Relaxed structures: P-3m1 TiS2(0001) on P-3m1 Nd2O2S(0001)

4 cells of TiS2(0001) on 3 of Nd2O2S(0001), with [2-1-10] along [1-100]; the film is strained by +0.4% and +0.4% in the plane and −0.1% along its normal. The learned potential PET-MAD placed the film on the substrate, for up to three pairs of terminations. DFT then relaxed up to 6 Å on each side of the interface, with the rest of the substrate held and the rest of the film rigid, and the same atoms of each slab alone.

The interface (18 Nd, 18 O, 41 S and 16 Ti atoms), relaxed in r2SCAN+rVV10:
93
Lattice="0 6.8547 0 -5.9364 -3.4274 0 0 0 56" pbc="T T F"
O -1.983 -1.145 7.198
O -3.962 2.282 7.198
O -0.005 2.282 7.198
Nd -3.963 -2.288 7.796
Nd -1.984 1.139 7.796
Nd -0.005 4.567 7.796
S -3.961 0.001 9.79
S -0.004 0.001 9.79
S -1.983 3.429 9.79
Nd -1.986 -1.146 11.768
Nd -3.965 2.282 11.768
Nd -0.007 2.282 11.768
O -3.958 -2.285 12.441
O -1.979 1.142 12.441
O 0 4.57 12.441
O -1.979 -1.142 14.199
O -3.958 2.285 14.199
O 0 2.285 14.199
Nd -3.958 -2.285 14.815
Nd -1.979 1.142 14.815
Nd 0 4.57 14.815
S -3.958 0 16.724
S 0 0 16.724
S -1.979 3.427 16.724
Nd -1.979 -1.142 18.634
Nd -3.958 2.285 18.634
Nd 0 2.285 18.634
O -3.958 -2.285 19.25
O -1.979 1.142 19.25
O 0 4.57 19.25
O -1.979 -1.142 21.007
O -3.958 2.285 21.007
O 0 2.285 21.007
Nd -3.958 -2.285 21.628
Nd -1.979 1.142 21.628
Nd -0.001 4.569 21.628
S -3.957 -0.002 23.544
S -1.98 3.425 23.544
S 0 6.852 23.544
Nd -5.935 -1.146 25.503
Nd -3.959 2.28 25.472
Nd -1.977 5.705 25.469
O -1.977 1.137 26.02
O -3.959 4.563 26.02
O 0 4.566 26.019
S -5.875 -1.047 28.799
S -2.913 0.666 28.837
S -5.871 2.393 28.829
S -2.896 4.092 28.832
Ti -3.892 -1.045 30.232
Ti -0.928 0.666 30.239
Ti -3.896 2.382 30.227
Ti -0.928 4.099 30.238
S -4.886 -2.752 31.63
S -1.915 -1.045 31.625
S -4.887 0.664 31.628
S -1.908 2.385 31.629
S -5.872 -1.042 34.552
S -2.904 0.671 34.552
S -5.872 2.385 34.552
S -2.904 4.099 34.552
Ti -3.892 -1.042 35.953
Ti -0.924 0.671 35.953
Ti -3.892 2.385 35.953
Ti -0.924 4.099 35.953
S -4.883 -2.756 37.353
S -1.915 -1.042 37.353
S -4.883 0.671 37.353
S -1.915 2.385 37.353
S -5.872 -1.042 40.268
S -2.904 0.671 40.268
S -5.872 2.385 40.268
S -2.904 4.099 40.268
Ti -3.892 -1.042 41.67
Ti -0.924 0.671 41.67
Ti -3.892 2.385 41.67
Ti -0.924 4.099 41.67
S -4.883 -2.756 43.07
S -1.915 -1.042 43.07
S -4.883 0.671 43.07
S -1.915 2.385 43.07
S -5.872 -1.035 45.974
S -2.904 0.679 45.974
S -5.872 2.393 45.974
S -2.904 4.106 45.974
Ti -3.895 -1.043 47.372
Ti -0.927 0.671 47.372
Ti -3.895 2.385 47.372
Ti -0.927 4.099 47.372
S -4.884 -2.749 48.776
S -1.915 -1.035 48.776
S -4.884 0.678 48.776
S -1.915 2.392 48.776

The strained slab of P-3m1 TiS2(0001) alone (32 S and 16 Ti atoms), relaxed in r2SCAN+rVV10:
48
Lattice="0 6.8547 0 -5.9364 -3.4274 0 0 0 33.6" pbc="T T F"
S -5.874 -1.049 6.838
S -2.908 0.666 6.837
S -5.875 2.38 6.836
S -2.906 4.093 6.838
Ti -3.885 -1.048 8.244
Ti -0.912 0.662 8.239
Ti -3.889 2.372 8.24
Ti -0.926 4.087 8.239
S -4.886 -2.76 9.639
S -1.915 -1.047 9.64
S -4.884 0.667 9.638
S -1.915 2.381 9.637
S -5.866 -1.046 12.541
S -2.898 0.668 12.541
S -5.866 2.382 12.541
S -2.898 4.096 12.541
Ti -3.887 -1.046 13.942
Ti -0.919 0.668 13.942
Ti -3.887 2.382 13.942
Ti -0.919 4.096 13.942
S -4.878 -2.759 15.342
S -1.91 -1.046 15.342
S -4.878 0.668 15.342
S -1.91 2.382 15.342
S -5.866 -1.046 18.257
S -2.898 0.668 18.257
S -5.866 2.382 18.257
S -2.898 4.096 18.257
Ti -3.887 -1.046 19.658
Ti -0.919 0.668 19.658
Ti -3.887 2.382 19.658
Ti -0.919 4.096 19.658
S -4.878 -2.759 21.058
S -1.91 -1.046 21.058
S -4.878 0.668 21.058
S -1.91 2.382 21.058
S -5.867 -1.038 23.963
S -2.898 0.676 23.963
S -5.867 2.389 23.963
S -2.898 4.103 23.963
Ti -3.89 -1.046 25.361
Ti -0.922 0.668 25.361
Ti -3.89 2.382 25.361
Ti -0.922 4.095 25.361
S -4.878 -2.752 26.764
S -1.91 -1.039 26.764
S -4.878 0.675 26.764
S -1.91 2.389 26.764
